Relaxed structures: amorphous As18Se49S33

A learned potential made each cell by melting and quenching, and DFT then relaxed it at 0 K.

A cell of the glass, with its volume free (18 As, 33 S and 49 Se atoms), relaxed in r2SCAN+rVV10:
100
Lattice="14.1967 0 0 0 14.1967 0 0 0 14.1967" pbc="T T T"
Se 4.874 7.085 0.006
S 14.1 3.862 0.344
Se 8.531 0.783 0.351
As 6.529 3.796 0.468
Se 13.207 7.364 0.621
Se 3.4 14.047 0.768
S 5.867 11.383 0.878
Se 11.6 13.14 0.858
As 10.812 1.211 1.134
Se 13.832 13.883 1.06
As 3.585 11.707 1.174
Se 5.983 5.884 1.647
Se 0.397 10.72 1.71
S 5.208 0.582 1.93
Se 4.832 2.734 1.891
S 9.691 7.753 2.143
Se 1.507 8.662 2.06
As 14.193 3.046 2.493
S 9.517 4.324 2.517
As 9.199 11.335 2.794
Se 8.181 9.113 2.965
Se 1.982 4.294 3.052
S 12.749 4.519 3.405
Se 10.85 1.1 3.528
S 7.842 3.874 3.526
S 3.482 11.703 3.456
S 0.309 7.637 3.654
Se 4.423 9.7 3.658
S 7.328 12.313 3.745
As 10.878 3.433 4.119
As 0.016 11.096 4.135
Se 12.029 9.808 4.178
S 13.763 13.128 4.339
S 3.208 1.535 4.718
Se 10.591 11.549 4.747
Se 7.532 5.663 5.032
As 2.026 3.44 5.287
S 9.533 6.347 5.364
S 1.344 7.643 5.396
S 5.793 10.004 5.358
Se 8.076 13.2 5.62
Se 3.857 4.978 5.857
S 2.643 0.073 6.044
Se 6.256 2.191 5.962
S 13.267 1.613 6.594
As 0.568 9.448 6.611
S 2.257 10.956 6.587
Se 4.746 8.502 6.713
S 8.199 2.549 6.949
As 11.566 0.234 7.131
As 10.46 5.15 7.121
Se 8.522 11.382 7.086
Se 4.383 13.397 7.135
Se 12.278 6.728 7.15
Se 4.915 3.548 7.335
S 11.025 8.523 7.505
Se 6.6 7.424 7.76
Se 12.908 12.465 7.797
As 0.402 0.913 8.278
S 0.551 4.65 8.329
As 3.25 9.967 8.361
Se 1.814 2.876 8.525
S 1.594 8.49 8.5
S 7.05 11.437 8.748
Se 8.008 1.37 8.814
S 4.793 0.248 9.046
Se 9.141 6.011 8.977
S 11.101 1.147 9.174
Se 11.354 11.507 9.25
Se 10.291 8.055 9.499
Se 3.727 5.687 9.835
Se 13.077 1.639 10.074
Se 6.368 7.972 10.157
S 4.213 7.854 10.346
Se 3.039 0.106 10.365
As 7.558 3.211 10.38
Se 0.191 5.399 10.391
Se 7.833 12.726 10.369
As 2.732 11.913 10.934
Se 13.596 9.578 11.04
S 2.242 5.064 11.259
As 11.361 12.473 11.468
Se 0.125 13.603 11.519
Se 5.766 2.261 11.642
Se 4.813 10.975 11.673
Se 9.216 11.316 11.682
S 9.311 2.942 11.856
S 0.982 8.851 12.388
S 9.286 0.989 12.47
Se 5.305 4.365 12.657
Se 12.297 10.634 12.758
S 1.534 12.262 12.792
Se 8.34 6.757 12.872
S 0.446 7.035 13.15
Se 6.659 8.343 13.149
Se 6.066 12.35 13.126
As 13.538 0.939 13.22
Se 1.219 2.428 13.507
S 11.376 6.41 13.977
As 9.94 8.141 14.121

A cell of the glass, with its volume free (18 As, 33 S and 49 Se atoms), relaxed in r2SCAN+rVV10:
100
Lattice="14.1764 0 0 0 14.1764 0 0 0 14.1764" pbc="T T T"
S 11.864 1.504 0.006
Se 13.864 11.168 0.384
S 4.981 14.073 0.543
S 5.537 8.302 0.598
Se 3.372 5.568 0.693
S 6.556 6.532 0.782
Se 7.062 13.395 0.787
Se 7.672 3.373 0.911
Se 1.304 9.351 0.895
S 1.465 3.049 1.02
As 0.243 7.016 1.067
S 12.224 7.427 1.308
Se 0.999 0.921 1.353
Se 8.614 7.135 1.359
As 3.722 12.844 2.019
S 10.07 13.161 2.011
Se 13.441 12.417 2.328
S 6.184 3.494 2.52
S 12.396 4.387 2.501
Se 5.186 9.043 2.626
S 9.946 0.909 2.754
S 2.446 0.32 2.936
S 12.027 6.364 3.044
S 11.38 11.953 3.032
As 1.811 9.798 3.282
Se 3.264 7.902 3.424
As 6.219 1.488 3.681
Se 8.479 7.181 3.675
Se 5.235 12.854 3.925
As 13.68 3.37 4.171
Se 1.438 4.9 4.23
S 9.309 5.161 4.317
Se 14.051 8.854 4.328
Se 8.581 1.124 4.483
Se 8.578 10.758 4.809
S 4.467 11.073 4.995
Se 10.273 9.225 5.444
S 5.562 2.346 5.532
S 12.174 4.218 5.688
Se 13.975 10.798 5.693
S 11.598 0.209 5.826
S 13.576 14.043 5.787
Se 2.738 1.55 6.001
Se 5.008 6.699 6.117
S 6.605 8.17 6.076
Se 8.303 4.878 6.206
S 2.107 4.875 6.33
Se 0.438 1.789 6.525
As 3.124 12.105 6.506
As 1.612 6.962 7.041
As 7.711 11.385 6.966
S 10.986 10.482 7.124
S 13.081 4.578 7.464
S 9.387 6.308 7.611
Se 13.404 6.749 7.563
Se 6.114 9.654 7.723
Se 2.904 10.049 7.736
S 4.734 13.176 7.663
Se 0.496 10.169 7.824
Se 10.749 13.799 7.826
Se 5.521 5.253 7.948
As 3.523 0.816 8.218
S 9.3 10.372 8.263
Se 7.945 2.179 8.42
Se 10.219 1.761 8.678
Se 1.558 13.831 9.006
Se 10.433 5.106 9.111
As 4.587 7.042 9.226
Se 2.228 6.462 9.352
Se 6.617 1.074 10.105
Se 12.763 11.579 10.379
Se 11.976 8.098 10.565
As 1.337 1.368 10.719
Se 8.828 4.857 10.859
As 5.518 10.156 10.943
Se 12.361 2.706 11.098
Se 13.749 9.574 11.109
S 10.246 9.354 11.308
Se 2.39 11.514 11.282
Se 5.397 6.402 11.419
Se 6.868 8.254 11.562
Se 10.175 13.533 11.615
Se 7.317 11.602 11.699
Se 3.473 0.922 11.861
S 2.745 4.141 11.964
S 7.209 1.341 12.157
S 0.295 0.107 12.254
As 10.515 1.651 12.35
S 9.917 5.859 12.516
As 11.886 12.14 12.535
Se 3.792 10.13 12.616
As 2.655 6.295 12.697
As 2.238 13.296 12.935
Se 6.621 3.406 12.976
Se 0.132 6.55 12.961
S 10.777 10.159 13.067
As 12.687 3.486 13.388
S 10.532 4.417 13.795
As 3.411 3.269 13.993
Se 7.272 11.279 14.034

A cell of the glass, with its volume free (18 As, 33 S and 49 Se atoms), relaxed in r2SCAN+rVV10:
100
Lattice="14.1946 0 0 0 14.1946 0 0 0 14.1946" pbc="T T T"
S 12.615 4.303 0.05
Se 7.452 4.216 0.213
S 3.553 11.161 0.297
Se 7.199 6.537 0.353
As 5.04 9.53 0.611
Se 8.55 13.888 0.623
Se 4.674 12.833 1.18
As 3.335 4.657 1.285
S 6.924 1.056 1.428
As 14.073 3.454 1.538
S 9.927 10.183 1.461
Se 1.016 5.51 1.624
Se 10.368 8.037 1.667
S 3.142 2.468 1.954
Se 3.871 8.022 2.165
Se 8.283 7.185 2.332
S 1.822 8.863 2.402
Se 8.012 2.474 2.697
Se 11.281 12.914 2.682
Se 1.695 13.237 2.656
Se 12.943 11.235 3.05
Se 10.861 4.968 3.212
Se 12.052 1.026 3.307
S 4.265 5.201 3.263
As 3.818 12.366 3.401
Se 12.747 3.662 3.705
Se 7.057 11.489 3.692
As 4.149 3.009 3.91
S 4.717 0.133 4.124
S 12.605 7.72 4.409
Se 0.293 12.394 4.353
Se 1.467 8.945 4.594
Se 8.245 1.345 4.782
As 7.914 9.682 4.825
S 10.203 10.276 4.848
As 9.848 12.452 4.793
S 11.17 6.435 4.914
As 1.117 1.407 5.054
Se 0.44 6.959 5.216
S 2.395 3.229 5.443
S 7.603 5.58 5.607
As 11.59 1.152 5.768
S 6.83 2.429 6.101
S 4.228 7.056 6.103
Se 11.716 12.984 6.266
As 4.329 0.163 6.379
Se 1.993 13.894 6.571
Se 13.653 1.923 6.739
Se 6.36 7.084 6.663
As 7.107 12.529 6.712
S 7.877 4.003 6.89
S 4.864 12.252 6.917
Se 7.474 10.238 7.196
Se 3.199 5.793 7.574
S 13.191 5.195 7.935
S 11 7.833 7.882
Se 11.333 10.058 7.899
Se 11.167 4.334 7.987
S 1.372 9.594 7.956
Se 8.874 0.954 8.127
As 14.074 11.012 8.133
As 12.974 7.271 8.874
Se 7.479 13.487 8.978
Se 11.039 0.853 9.138
S 5.229 2.697 9.187
S 3.577 7.128 9.357
S 1.972 3.412 9.608
S 7.582 8.072 9.605
S 8.577 6.31 9.721
Se 12.487 10.383 9.941
Se 11.088 3.046 9.97
Se 0.359 13.525 10.011
Se 2.66 14.103 10.094
Se 7.007 2.974 10.527
Se 1.695 7.319 10.452
Se 8.787 9.698 10.494
Se 3.432 10.877 10.499
As 3.945 3.953 10.567
S 12.337 6.306 10.87
Se 7.181 5.199 11.145
S 4.977 9.576 11.288
As 0.704 4.023 11.376
S 3.445 12.85 11.665
As 13.579 0.616 11.858
S 1.865 5.852 12.119
Se 11.704 13.306 12.082
Se 11.662 7.879 12.252
Se 0.123 10.418 12.537
S 6.78 12.089 12.49
Se 3.849 2.523 12.59
As 7.858 10.027 12.706
S 8.083 13.632 12.68
S 1.652 2.621 12.928
Se 4.211 8.258 12.919
Se 9.344 3.753 12.977
S 13.421 8.582 13.408
Se 10.041 10.671 13.505
As 12.952 12.082 13.748
Se 0.416 13.848 13.796
Se 11.057 2.656 14.126

A cell of the glass, with its volume free (18 As, 33 S and 49 Se atoms), relaxed in r2SCAN+rVV10:
100
Lattice="14.2204 0 0 0 14.2204 0 0 0 14.2204" pbc="T T T"
Se 7.51 0.697 0.266
S 9.821 8.534 0.559
As 2.961 6.903 0.808
S 5.131 9.481 0.751
Se 2.645 4.443 1.157
S 5.857 1.615 1.27
Se 9.523 1.696 1.345
Se 1.689 0.318 1.411
Se 12.562 3.803 1.359
As 12.997 8.134 1.521
Se 5.186 7.331 1.631
S 6.658 10.363 1.649
Se 13.084 12.896 1.581
S 9.409 12.288 1.858
As 2.768 12.49 2.149
S 8.103 4.541 2.34
Se 11.415 11.36 2.257
Se 10.789 7.603 2.353
Se 0.96 10.932 2.782
Se 5.413 0.14 2.91
S 13.907 2.962 2.889
S 8.698 2.651 3.066
Se 6.069 4.709 3.141
Se 14.195 6.715 3.091
S 8.796 13.212 3.533
Se 2.573 9.472 3.68
Se 5.826 10.908 3.707
As 12.322 1.751 3.905
Se 9.216 9.782 4.474
Se 2.75 1.309 4.563
Se 13.772 14.184 4.642
Se 11.271 4.795 4.771
Se 6.33 6.491 4.753
As 5.102 1.487 4.923
Se 12.685 6.664 4.899
As 7.753 11.609 4.904
Se 3.066 5.271 5.029
Se 12.885 9.977 5.356
As 10.885 11.301 5.462
S 1.169 4.418 5.73
Se 3.096 10.517 5.713
Se 8.288 5.796 5.811
Se 12.134 2.996 6.018
S 5.432 13.799 6.21
As 1.705 2.356 6.488
Se 12.588 13.85 6.687
Se 8.056 3.667 6.827
As 4.291 4.992 7.09
Se 1.872 9.486 7.408
S 3.617 2.894 7.609
Se 7.52 8.63 7.568
S 13.992 12.457 7.646
S 8.644 13.679 7.64
As 12.437 9.584 7.739
S 10.573 10.828 7.701
As 6.612 0.509 7.879
S 11.333 7.587 7.929
Se 3.588 8.206 8.475
S 2.509 14.144 8.525
Se 2.787 6.015 8.668
Se 6.695 10.541 8.707
S 12.89 6.507 8.798
As 3.869 12.256 8.757
S 8.197 3.731 9.018
Se 6.586 7 9.014
S 0.721 13.449 9.158
Se 13.292 2.82 9.355
S 9.017 13.852 9.679
Se 6.22 3.098 9.842
Se 5.656 13.505 9.785
As 11.219 0.051 10.026
S 13.696 7.703 10.218
S 11.351 2.324 10.26
S 1.469 10.637 10.73
S 7.535 7.762 10.829
Se 0.798 2.276 10.86
S 3.235 11.745 10.909
As 6.267 9.62 11
Se 5.322 4.839 11.058
S 9.455 10.657 11.205
Se 10.725 6.255 11.279
S 2.158 7.219 11.802
As 12.243 7.926 12.09
S 10.846 11.528 12.322
Se 10.616 13.801 12.318
Se 1.372 9.244 12.391
S 7.693 10.733 12.356
As 0.456 4.06 12.464
Se 0.063 13.512 12.528
Se 8.519 3.756 12.554
S 3.831 7.035 12.953
Se 6.414 4.457 13.202
As 2.318 14.101 13.336
S 2.559 3.639 13.357
As 10.022 5.457 13.419
Se 13.158 2.593 13.666
Se 13.306 6.639 13.864
S 13.772 11.901 13.873
Se 3.261 12.009 14.034
Se 8.328 7.043 14.134

A cell of the glass, with its volume free (18 As, 33 S and 49 Se atoms), relaxed in r2SCAN+rVV10:
100
Lattice="14.2037 0 0 0 14.2037 0 0 0 14.2037" pbc="T T T"
S 3.832 2.21 0.153
S 13.146 4.337 0.292
Se 0.576 7.838 0.305
S 6.84 10.522 0.327
Se 6.967 14.003 0.317
Se 10.067 1.473 0.533
Se 9.96 12.104 0.555
Se 12.764 8.775 0.949
As 12.263 0.697 0.997
S 12.054 12.581 1.04
Se 11.378 5.372 1.127
Se 3.098 5.684 1.12
Se 7.139 3.345 1.538
Se 5.892 12.237 1.463
Se 1.225 13.776 1.496
As 8.893 13.961 1.748
Se 1.175 6.435 2.197
As 4.056 2.686 2.353
S 5.056 7.678 2.766
Se 1.707 2.6 2.906
As 7.406 8.214 3.14
Se 9.879 9.405 3.067
Se 4.415 9.722 3.079
Se 0.469 10.555 3.199
Se 1.94 12.381 3.239
As 6.325 4.79 3.307
Se 4.623 0.62 3.431
Se 12.31 0.787 3.462
Se 11.841 3.033 3.733
Se 8.328 6.062 3.776
S 6.611 1.388 4.198
S 11.201 8.149 4.245
Se 12.706 11.417 4.252
S 2.191 4.203 4.401
Se 7.758 12.149 4.464
S 9.694 2.981 4.556
S 6.31 3.197 5.034
S 7.097 8.983 5.28
Se 13.282 5.455 5.385
As 5.064 9.905 5.445
Se 5.68 12.282 5.5
S 9.55 1.31 5.638
As 0.447 3.482 5.685
S 12.755 10.591 6.242
S 0.552 6.858 6.251
Se 11.182 8.871 6.298
Se 9.241 12.262 6.329
Se 3.421 1.033 6.687
Se 5.774 6.491 6.686
Se 2.445 12.896 6.709
S 13.457 0.003 7.28
Se 12.53 1.973 7.58
Se 10.221 1.536 7.792
Se 4.54 4.856 7.802
Se 8.335 10.697 7.796
Se 1.328 3.931 7.872
Se 0.51 6.173 8.322
As 5.7 8.33 8.354
Se 3.321 8.815 8.438
Se 6.693 1.955 8.598
As 9.408 4.647 8.627
S 3.29 1.446 8.775
Se 12.77 8.485 8.947
Se 2.083 12.555 8.893
S 11.637 4.981 8.97
Se 9.044 7.026 9.04
S 7.072 12.094 9.028
Se 6.17 4.126 9.379
S 12.837 11.762 9.433
As 13.931 13.722 9.462
Se 5.137 0.65 9.756
As 11.233 6.928 10.104
As 3.331 7.042 10.102
S 5.616 7.166 10.272
As 10.002 12.237 10.352
Se 11.698 0.935 10.54
S 8.936 3.612 10.683
Se 13.806 8.862 11.039
S 7.804 11.955 10.951
As 13.822 3.101 11.146
S 10.627 10.345 11.448
S 0.779 5.085 11.54
As 2.782 10.263 11.514
As 12.807 11.004 11.603
S 1.385 1.66 11.753
Se 2.869 4.449 11.841
S 4.965 10.794 11.86
S 10.906 13.656 11.92
S 2.825 8.097 12.104
Se 9.806 4.939 12.162
S 8.241 6.568 12.269
S 0.467 14.146 12.506
S 12.45 3.062 12.998
S 5.424 9.561 13.484
Se 1.697 10.912 13.636
As 2.313 13.227 13.559
As 2.167 3.753 14.097
Se 6.098 4.709 14.132
S 7.44 6.487 14.127
Se 11.174 7.367 14.121

A cell of the glass, with its volume free (18 As, 33 S and 49 Se atoms), relaxed in r2SCAN+rVV10:
100
Lattice="14.1889 0 0 0 14.1889 0 0 0 14.1889" pbc="T T T"
Se 0.937 9.856 0.008
As 8.532 2.999 0.102
Se 1.726 12.075 0.172
As 12.654 2.931 0.543
Se 7.178 10.001 0.545
As 8.367 6.551 0.746
As 4.488 4.008 0.825
Se 10.369 7.946 1.019
Se 10.322 11.46 1.119
As 13.244 13.492 1.355
S 5.61 13.052 1.464
S 4.449 6.06 1.811
S 13.997 4.091 2.014
Se 7.674 3.689 2.12
S 11.604 6.515 2.119
Se 6.715 0.816 2.163
Se 1.119 12.737 2.377
Se 8.865 0.008 2.626
As 2.484 6.755 2.727
S 12.054 0.561 2.786
As 0.772 2.292 2.947
Se 3.797 10.145 2.937
Se 7.467 8.196 3.637
Se 2.897 3.26 3.655
Se 13.881 8.92 3.724
As 11.011 7.383 4.13
Se 3.643 8.16 4.283
Se 12.428 10.658 4.289
Se 2.214 5.255 4.64
S 3.902 11.617 4.574
S 6.314 5.108 4.676
Se 8.475 10.056 4.676
S 5.827 12.281 4.735
Se 9.811 5.524 5.042
As 12.516 0.596 5.086
As 8.84 14.13 5.078
Se 14.013 2.513 5.156
Se 13.159 7.205 5.216
S 0.133 13.374 5.308
S 9.873 2.024 5.369
As 7.683 6.689 5.502
S 10.478 12.869 5.656
S 6.896 10.973 5.922
S 13.515 11.638 5.962
Se 5.166 4.712 6.515
S 4.695 1.189 6.758
As 6.376 2.695 7.008
Se 10.266 2.194 7.52
Se 12.203 5.015 7.713
Se 12.51 1.345 7.923
Se 1.596 3.292 7.874
S 1.174 6.5 7.927
Se 5.899 13.955 7.913
As 10.234 6.475 8.114
S 8.605 4.912 8.188
Se 3.214 9.911 8.422
Se 7.379 8.824 8.496
S 2.529 5.198 8.684
S 10.098 10.812 8.718
S 12.725 13.463 8.675
Se 11.779 9.335 8.839
Se 1.498 11.293 9.021
Se 13.534 6.313 9.175
S 2.288 1.742 9.261
Se 6.224 3.025 9.42
S 3.174 8.189 9.85
Se 6.566 7.155 9.884
S 8.576 10.164 9.873
Se 5.671 0.771 10.044
S 9.396 13.777 9.975
S 10.322 6.48 10.4
As 8.829 4.752 10.509
S 4.503 12.287 10.639
Se 10.471 2.951 10.69
Se 13.047 9.818 10.753
Se 12.94 13.778 10.831
Se 2.356 12.693 10.862
S 1.389 2.087 11.076
Se 4.923 8.308 11.15
As 8.912 1.247 11.44
As 10.768 12.74 11.456
Se 0.945 6.662 11.956
As 3.347 2.562 12.192
Se 11.806 8.973 12.62
Se 5.249 11.537 12.564
S 13.267 3.861 12.738
S 6.672 3.094 12.855
Se 13.164 6.062 13.05
Se 10.238 0.193 13.171
S 5.76 4.854 13.287
Se 7.526 8.178 13.293
Se 9.581 5.059 13.499
As 5.693 13.777 13.545
Se 3.463 0.552 13.618
S 2.444 6.923 13.617
S 2.928 8.885 13.68
S 2.462 3.823 13.84
Se 12.171 11.016 13.856
S 8.565 11.569 14.006
Se 14.063 1.075 14.061
